Relaxed structures from a DFT study of Cu substituting for Si at the Σ5 (310)[001] symmetric tilt grain boundary in diamond-cubic Si

They can include metastable forms and reference structures, such as a clean host or a free molecule. Learned potentials proposed many of the starting structures, and made any amorphous part.

A periodic cell (CuSi143, net moment 1 μB), relaxed in r2SCAN:
144
Lattice="5.4442 8.6081 0 -5.4442 8.6081 0 0 0 31.271" pbc="T T T"
Si -0.731 3.422 0.389
Si -0.731 12.033 0.388
Si -2.536 10.48 0.913
Si 2.906 10.479 0.914
Si -1.741 5.466 0.989
Si -1.744 14.075 0.99
Si -0.313 7.24 1.705
Si -0.316 15.853 1.696
Si 1.066 3.02 1.896
Si 1.067 11.632 1.896
Si -1.619 9.033 2.563
Si 3.82 9.032 2.567
Si 2.342 4.772 2.748
Si 2.345 13.383 2.748
Si 1.019 6.512 3.531
Si 1.02 15.13 3.512
Si -0.261 2.08 3.579
Si -0.26 10.69 3.578
Si -3.015 8.218 4.322
Si 2.429 8.213 4.333
Si -1.659 3.845 4.377
Si -1.663 12.454 4.375
Si -0.319 5.592 5.247
Si -0.319 14.21 5.217
Si -4.351 9.89 5.299
Si 1.09 9.889 5.3
Si -1.685 7.319 6.077
Si 3.769 7.316 6.085
Si -3.01 11.636 6.127
Si 2.438 11.63 6.122
Si 1.052 13.358 6.937
Si 1.056 4.742 6.984
Si -0.308 9.015 6.976
Si 5.153 9.011 6.981
Si -3.034 6.453 7.821
Si 2.422 6.46 7.84
Si -1.651 10.762 7.832
Si 3.811 10.761 7.825
Si -0.288 3.866 8.73
Si -4.393 8.151 8.713
Si 1.057 8.176 8.694
Si -0.3 12.51 8.669
Si -3.018 9.882 9.537
Si 2.413 9.927 9.51
Si -1.67 5.6 9.562
Si -1.686 14.181 9.593
Si -0.291 7.298 10.406
Si 1.112 11.703 10.358
Si -0.329 15.921 10.435
Si 1.057 2.943 10.467
Si 3.715 9.034 11.236
Si -1.59 9.086 11.225
Si 2.42 4.649 11.35
Si -3.013 4.799 11.341
Si -0.229 10.85 12.045
Si 1.008 6.357 12.128
Si -0.378 2.1 12.171
Si 1.046 15.156 12.187
Si 2.32 8.108 12.882
Si -2.99 8.34 12.931
Si -1.667 3.878 13.083
Si -1.613 12.448 13.097
Si 1.067 9.874 13.723
Cu -4.38 9.951 13.796
Si -0.324 5.636 13.938
Si -0.308 14.299 13.947
Si 3.727 7.496 14.623
Si -1.701 7.444 14.652
Si -2.438 10.867 14.72
Si 2.815 11.088 14.73
Si 4.639 9.623 15.16
Si -0.63 9.432 15.296
Si 0.759 5.17 15.99
Si 0.721 13.824 16.027
Si 1.747 3.091 16.544
Si -2.897 6.743 16.536
Si 2.55 6.765 16.528
Si 1.703 11.78 16.645
Si 0.283 1.371 17.268
Si 0.34 9.97 17.367
Si -1.049 5.58 17.504
Si -1.078 14.208 17.52
Si -3.845 8.194 18.163
Si 1.639 8.178 18.208
Si -2.351 12.43 18.326
Si -2.338 3.843 18.372
Si -1.021 2.085 19.125
Si -1.036 10.698 19.142
Si 0.261 6.524 19.196
Si 0.256 15.142 19.199
Si -2.453 9.004 19.937
Si 1.658 4.752 19.973
Si 3.023 9 19.96
Si 1.658 13.378 19.994
Si 0.315 3.005 20.835
Si 0.314 11.618 20.841
Si -1.106 7.33 20.906
Si 4.354 7.326 20.926
Si -2.444 5.59 21.744
Si 3.002 5.58 21.729
Si -3.775 9.895 21.704
Si 1.673 9.898 21.702
Si -1.061 3.858 22.555
Si -5.155 8.202 22.61
Si 0.283 8.202 22.593
Si -1.06 12.465 22.561
Si 1.63 6.453 23.435
Si -2.418 10.759 23.446
Si 3.026 10.763 23.446
Si -3.809 6.456 23.452
Si 0.286 4.71 24.29
Si -1.062 9.054 24.331
Si 4.38 9.056 24.335
Si 0.285 13.319 24.294
Si 2.996 7.324 25.146
Si 1.671 3.017 25.19
Si -2.442 7.326 25.155
Si 1.671 11.626 25.191
Si -1.099 5.583 25.978
Si -1.103 14.193 25.977
Si 0.312 1.298 26.053
Si 0.313 9.906 26.05
Si -2.439 3.912 26.949
Si -3.791 8.149 26.901
Si 1.652 8.147 26.897
Si -2.44 12.519 26.948
Si 0.253 6.385 27.699
Si 0.251 14.994 27.697
Si -1.029 2.216 27.76
Si -1.028 10.824 27.758
Si -2.351 9.077 28.529
Si 3.091 9.076 28.527
Si 1.613 4.728 28.712
Si 1.612 13.338 28.712
Si -1.075 7.326 29.383
Si 4.369 7.326 29.38
Si 0.305 2.94 29.579
Si 0.305 11.547 29.578
Si -3.711 9.771 30.287
Si 1.732 9.768 30.287
Si -2.917 6.176 30.364
Si 2.529 6.175 30.363
Si -4.723 7.729 30.888
Si 0.723 7.725 30.893

A periodic cell (CuSi143, net moment 1 μB), relaxed in r2SCAN:
144
Lattice="5.4442 8.6081 0 -5.4442 8.6081 0 0 0 31.271" pbc="T T T"
Si -0.725 3.444 0.385
Si -0.724 12.052 0.387
Si -2.531 10.502 0.913
Si 2.913 10.501 0.909
Si -1.734 5.488 0.989
Si -1.733 14.096 0.991
Si -0.306 7.267 1.7
Si -0.305 15.878 1.697
Si 1.077 3.052 1.892
Si 1.078 11.659 1.893
Si -1.606 9.064 2.565
Si 3.837 9.065 2.565
Si 2.353 4.802 2.75
Si 2.355 13.411 2.751
Si 1.036 6.553 3.52
Si 1.037 15.166 3.516
Si -0.247 2.116 3.579
Si -0.247 10.724 3.58
Si -2.994 8.254 4.33
Si 2.445 8.253 4.329
Si -1.641 3.885 4.379
Si -1.645 12.491 4.378
Si -0.3 5.643 5.234
Si -0.306 14.253 5.221
Si -4.328 9.934 5.297
Si 1.111 9.931 5.301
Si -1.654 7.368 6.091
Si 3.785 7.368 6.087
Si -2.989 11.68 6.133
Si 2.457 11.674 6.126
Si 1.075 13.41 6.936
Si -0.267 0.452 6.98
Si 1.079 4.806 6.962
Si -0.271 9.068 6.994
Si -3.012 6.504 7.829
Si 2.434 6.521 7.844
Si -1.618 10.816 7.839
Si 3.84 10.811 7.824
Si -0.27 3.944 8.693
Si -4.36 8.216 8.713
Si 1.081 8.235 8.736
Si -0.27 12.57 8.672
Si -2.986 9.945 9.544
Si 2.48 9.973 9.54
Si -1.657 5.647 9.575
Si -1.648 14.264 9.584
Si 1.138 11.727 10.348
Si 1.119 3.077 10.386
Si -0.307 7.361 10.438
Si -0.288 15.994 10.44
Si 2.483 4.732 11.346
Si -1.633 9.133 11.29
Si 3.822 9.135 11.292
Si -3.004 4.819 11.354
Si -0.19 10.866 12.04
Si -0.248 2.316 12.127
Si 1.04 6.425 12.127
Si 1.045 15.157 12.188
Si 2.372 8.165 12.879
Si -3.074 8.352 13.004
Si -1.633 3.965 13.109
Si -1.563 12.453 13.069
Si 1.118 9.921 13.732
Si -4.457 10.069 13.936
Si -0.3 14.283 13.937
Si -0.314 5.753 13.952
Si 3.675 7.412 14.642
Si -1.698 7.565 14.704
Cu -2.464 11.002 14.705
Si 2.907 11.087 14.739
Si 4.607 9.463 15.298
Si -0.622 9.586 15.269
Si 0.713 5.133 15.994
Si 0.743 13.81 16.007
Si 1.58 2.963 16.463
Si 2.516 6.681 16.54
Si -2.9 6.754 16.545
Si 1.738 11.771 16.636
Si 0.195 1.283 17.374
Si 0.362 9.964 17.352
Si -1.079 5.564 17.52
Si -1.084 14.136 17.493
Si -3.871 8.14 18.207
Si 1.63 8.143 18.194
Si -2.385 12.327 18.205
Si -2.353 3.829 18.394
Si -1.048 10.656 19.115
Si -1.077 2.058 19.187
Si 0.254 6.497 19.191
Si 0.221 15.077 19.204
Si 1.648 4.695 19.907
Si -2.457 8.966 19.945
Si 2.98 8.958 19.979
Si 1.633 13.339 20.012
Si 0.308 2.979 20.843
Si 0.28 11.582 20.836
Si -1.114 7.292 20.911
Si 4.332 7.29 20.926
Si 2.981 5.532 21.694
Si -2.459 5.559 21.749
Si -3.781 9.867 21.706
Si 1.636 9.863 21.71
Si -1.069 3.834 22.561
Si -5.168 8.174 22.604
Si 0.26 8.168 22.605
Si -1.079 12.438 22.559
Si 1.618 6.416 23.417
Si 3.01 10.738 23.439
Si -3.819 6.436 23.455
Si -2.432 10.736 23.451
Si 0.273 4.689 24.295
Si -1.076 9.033 24.339
Si 4.369 9.036 24.328
Si 0.272 13.3 24.289
Si 2.987 7.299 25.13
Si 1.662 3 25.193
Si -2.456 7.309 25.162
Si 1.664 11.611 25.187
Si -1.105 5.572 25.981
Si 0.306 9.893 26.049
Si -1.108 14.179 25.975
Si 0.3 1.284 26.05
Si -2.447 3.903 26.947
Si -3.801 8.142 26.905
Si 1.649 8.135 26.887
Si -2.446 12.51 26.948
Si 0.249 6.379 27.698
Si 0.244 14.987 27.697
Si -1.033 2.211 27.758
Si -1.029 10.819 27.758
Si -2.355 9.077 28.528
Si 3.088 9.072 28.52
Si 1.614 4.729 28.713
Si 1.612 13.337 28.711
Si -1.074 7.329 29.379
Si 4.368 7.328 29.379
Si 0.304 2.943 29.576
Si 0.304 11.551 29.577
Si -3.707 9.78 30.288
Si 1.737 9.777 30.284
Si -2.917 6.182 30.361
Si 2.528 6.181 30.364
Si -4.72 7.738 30.883
Si 0.725 7.736 30.886

A periodic cell (CuSi143, net moment 1 μB), relaxed in r2SCAN:
144
Lattice="5.4442 8.6081 0 -5.4442 8.6081 0 0 0 31.271" pbc="T T T"
Si -0.72 3.41 0.388
Si -0.719 12.019 0.392
Si -2.522 10.46 0.911
Si 2.923 10.46 0.908
Si -1.735 5.449 0.989
Si -1.733 14.06 0.983
Si -0.298 7.218 1.696
Si -0.298 15.828 1.698
Si 1.08 2.997 1.893
Si 1.082 11.602 1.895
Si -1.608 9.002 2.56
Si 3.834 9.002 2.558
Si 2.364 4.742 2.744
Si 2.363 13.345 2.754
Si 1.034 6.48 3.515
Si 1.038 15.089 3.516
Si -0.241 2.042 3.572
Si -0.237 10.646 3.575
Si -2.988 8.169 4.325
Si 2.453 8.168 4.323
Si -1.643 3.793 4.385
Si -1.635 12.408 4.366
Si -0.296 5.546 5.224
Si -0.29 14.154 5.225
Si -4.331 9.838 5.286
Si 1.113 9.833 5.298
Si -1.653 7.263 6.083
Si 3.787 7.259 6.076
Si -2.977 11.57 6.109
Si 2.465 11.557 6.142
Si 1.084 4.679 6.935
Si 1.087 13.292 6.947
Si -0.263 8.949 6.985
Si 5.18 8.945 6.967
Si -2.991 6.385 7.831
Si 2.44 6.382 7.82
Si -1.615 10.693 7.817
Si 3.833 10.664 7.853
Si -0.251 3.801 8.666
Si -4.363 8.088 8.692
Si 1.087 8.082 8.718
Si -0.263 12.425 8.672
Si -2.977 9.806 9.517
Si -1.617 5.498 9.561
Si 2.474 9.78 9.582
Si -1.653 14.119 9.563
Si 1.113 2.918 10.365
Si -0.261 7.216 10.445
Si 1.126 11.535 10.355
Si -0.288 15.842 10.408
Si 2.466 4.583 11.311
Si -1.637 8.961 11.257
Si 2.477 13.214 11.291
Si 3.822 8.94 11.366
Si -0.249 2.138 12.103
Si -0.201 10.668 12.061
Si 1.078 14.915 12.069
Si 1.093 6.29 12.17
Si -3.114 8.09 12.883
Si -1.567 12.338 13.034
Si -1.621 3.805 13.081
Si 2.478 7.926 13.083
Si 1.125 9.744 13.786
Si -4.413 9.797 13.811
Si -0.324 14.184 13.779
Si -0.339 5.624 13.925
Si -1.737 7.429 14.624
Si -2.55 10.992 14.726
Si 2.889 11.007 14.745
Cu 3.945 7.283 14.828
Si -0.731 9.465 15.261
Si 4.644 9.456 15.357
Si 0.688 13.878 15.912
Si 0.69 5.264 16.005
Si -2.952 6.801 16.512
Si 2.415 6.946 16.495
Si 1.733 3.232 16.586
Si 1.683 11.812 16.588
Si 0.294 1.487 17.334
Si 0.26 10.046 17.334
Si -1.118 14.379 17.398
Si -1.114 5.655 17.509
Si -3.841 8.289 18.157
Si 1.557 8.279 18.235
Si -2.399 3.905 18.348
Si -2.372 12.604 18.314
Si -1.057 2.178 19.14
Si -1.068 10.834 19.117
Si 0.216 15.246 19.138
Si 0.2 6.602 19.203
Si -2.464 9.11 19.926
Si 1.625 4.854 19.977
Si 2.984 9.086 19.959
Si 1.605 13.466 19.961
Si 0.288 3.093 20.837
Si 0.287 11.704 20.832
Si -1.14 7.427 20.913
Si 4.322 7.4 20.895
Si -2.486 5.674 21.719
Si 2.978 5.659 21.727
Si -3.805 9.971 21.692
Si 1.642 9.98 21.702
Si -1.094 3.943 22.547
Si -5.18 8.265 22.586
Si 0.264 8.274 22.595
Si -1.089 12.535 22.555
Si -3.84 6.519 23.441
Si 1.611 6.522 23.435
Si -2.439 10.821 23.436
Si 3.007 10.833 23.44
Si 0.265 4.773 24.282
Si -1.084 9.114 24.329
Si 4.36 9.115 24.319
Si 0.265 13.375 24.289
Si -2.46 7.374 25.144
Si 2.985 7.378 25.142
Si 1.65 3.07 25.18
Si 1.653 11.679 25.189
Si 0.3 1.341 26.041
Si -1.116 5.632 25.975
Si 0.301 9.951 26.047
Si -1.118 14.24 25.975
Si -2.447 3.949 26.945
Si -3.805 8.187 26.893
Si 1.64 8.187 26.894
Si -2.45 12.556 26.941
Si 0.246 6.417 27.695
Si 0.246 15.025 27.694
Si -1.038 2.247 27.754
Si -1.04 10.857 27.757
Si -2.354 9.098 28.522
Si 3.091 9.099 28.521
Si 1.605 4.754 28.706
Si 1.606 13.363 28.709
Si -1.077 7.347 29.384
Si 4.368 7.349 29.382
Si 0.309 2.954 29.573
Si 0.307 11.563 29.575
Si -3.709 9.779 30.283
Si 1.734 9.779 30.281
Si -2.911 6.185 30.366
Si 2.535 6.186 30.361
Si -4.718 7.735 30.89
Si 0.727 7.734 30.889
